Relaxed structures: Pn-3m SiC2N4(110) on Pnma Sb2S3(100)

2 cells of SiC2N4(110) on 3 of Sb2S3(100), with [1-1-1] along [010]; the film is strained by +3.5% and +0.1% in the plane and −2.4% along its normal. The learned potential PET-MAD placed the film on the substrate, for up to three pairs of terminations. DFT then relaxed up to 6 Å on each side of the interface, with the rest of the substrate held and the rest of the film rigid, and the same atoms of each slab alone.

The strained slab of Pn-3m SiC2N4(110) alone (32 C, 64 N and 16 Si atoms), relaxed in r2SCAN+rVV10:
112
Lattice="-11.5166 0 0 -3.8389 -11.2201 0 0 0 32" pbc="T T F"
N -13.194 -10.01 9.45
C -11.961 -9.803 9.489
N -10.768 -9.596 9.465
N -4.766 -9.91 9.641
C -8.084 -6.796 9.649
N -7.553 -5.653 9.577
C -6.008 -9.97 9.743
N -8.611 -7.884 9.661
N -6.433 -2.761 9.739
N -7.212 -10.076 9.809
C -5.979 -1.594 9.847
N -5.503 -0.486 9.922
Si -9.017 -9.792 10.06
Si -14.696 -9.642 10.22
N -12.659 -6.36 10.281
Si -7.2 -4.158 10.342
C -13.621 -7.14 10.384
N -3.005 -7.908 10.463
N -8.806 -3.601 10.829
Si -12.52 -4.868 10.931
C -9.963 -3.827 10.87
N -11.19 -3.963 10.956
N -2.405 -4.254 11.521
N -14.643 -10.334 11.782
N -9.253 -9.559 11.764
N -6.399 -4.543 11.818
C -2.73 -3.314 12.241
C -9.989 -8.808 12.363
C -6.29 -5.605 12.39
C -10.418 -0.095 12.366
N -6.187 -6.671 12.95
N -3.097 -2.417 12.917
N -10.742 -8.069 12.965
N -10.087 -1.097 12.956
C -6.551 -10.165 14.344
N -13.031 -7.393 14.334
Si -5.601 -7.416 14.337
C -2.717 -7.353 14.335
Si -11.348 -7.298 14.337
N -3.918 -7.305 14.339
N -10.754 -5.701 14.338
C -10.389 -4.555 14.344
Si -9.44 -1.806 14.337
N -5.353 -1.783 14.334
N -7.757 -1.695 14.339
C -6.555 -1.743 14.335
Si -3.671 -1.688 14.337
N -3.077 -0.091 14.338
N -6.192 -9.016 14.351
N -10.031 -3.406 14.351
N -10.825 -8.138 15.693
N -6.129 -6.564 15.683
N -3.147 -2.528 15.693
N -9.968 -0.954 15.683
C -10.396 -8.767 16.624
C -6.552 -5.947 16.623
C -2.719 -3.157 16.624
C -10.391 -0.337 16.623
N -14.652 -10.941 17.565
N -9.967 -9.4 17.552
N -6.975 -5.331 17.565
N -2.29 -3.79 17.552
Si -9.44 -10.221 18.917
C -6.555 -10.158 18.916
N -5.353 -10.198 18.914
N -7.757 -10.11 18.919
Si -3.671 -10.103 18.917
N -3.077 -8.506 18.918
C -2.712 -7.36 18.925
N -2.353 -6.211 18.932
N -9.192 -4.588 18.914
Si -1.762 -4.611 18.917
N -11.596 -4.5 18.919
C -10.394 -4.548 18.916
Si -7.51 -4.493 18.917
N -6.915 -2.896 18.918
C -6.551 -1.75 18.925
N -6.192 -0.601 18.932
N -14.663 -10.943 20.274
N -9.968 -9.369 20.264
N -6.986 -5.333 20.274
N -2.291 -3.759 20.264
C -10.631 -8.463 20.694
C -2.954 -2.853 20.694
C -6.805 -6.284 20.95
C -10.644 -0.674 20.95
N -11.28 -7.54 21.145
N -3.602 -1.93 21.145
N -6.72 -7.301 21.654
N -10.559 -1.691 21.654
Si -5.386 -7.905 22.43
Si -9.225 -2.295 22.43
N -4.051 -6.969 22.494
N -7.89 -1.359 22.494
Si -11.491 -7.168 22.808
C -2.839 -7.077 22.775
Si -3.813 -1.558 22.808
C -6.678 -1.467 22.775
N -7.107 -11.139 22.951
C -6.331 -10.264 23.038
N -13.204 -7.069 22.993
N -10.946 -5.529 22.951
C -10.169 -4.654 23.038
N -5.527 -1.459 22.993
N -5.437 -9.387 23.131
N -9.276 -3.777 23.131
N -10.773 -8.209 23.789
N -3.095 -2.599 23.789
C -9.896 -8.708 24.56
C -2.218 -3.098 24.56
N -9.101 -9.217 25.271
N -1.423 -3.607 25.271
